Relaxed surfaces of PdSSe (P21)

Miller indices refer to the conventional cell with roughly a = 4.1 Å, b = 5.6 Å, c = 5.7 Å, beta = 108.7°. A slab's termination, or an adsorbate's site, needn't be the most stable one. Unless it was free, the lattice is the bulk crystal's, which may come from another functional.

A (100) slab (8 Pd, 8 S and 8 Se atoms), relaxed in r2SCAN+rVV10:
24
Lattice="5.5776 0 0 0 5.7153 0 0 0 27.3573" pbc="T T F"
Se 2.232 2.334 7.107
S 0.645 5.173 7.183
Pd 2.789 0.087 7.871
Pd 0.021 3.032 7.861
S 3.426 3.648 8.492
Se 5.026 0.777 8.562
Se 2.234 1.022 11.013
S 0.638 3.86 11.073
Pd 0.008 1.711 11.736
Pd 2.797 4.48 11.741
S 3.428 2.331 12.403
Se 5.023 5.169 12.464
Se 2.234 5.443 14.894
S 0.639 2.566 14.955
Pd 0.008 0.417 15.616
Pd 2.797 3.186 15.622
S 3.427 1.037 16.284
Se 5.023 3.875 16.345
Se 2.237 4.12 18.795
S 0.637 1.25 18.866
Pd 2.81 1.865 19.496
Pd 0.001 4.81 19.486
S 3.434 5.439 20.174
Se 5.021 2.563 20.25
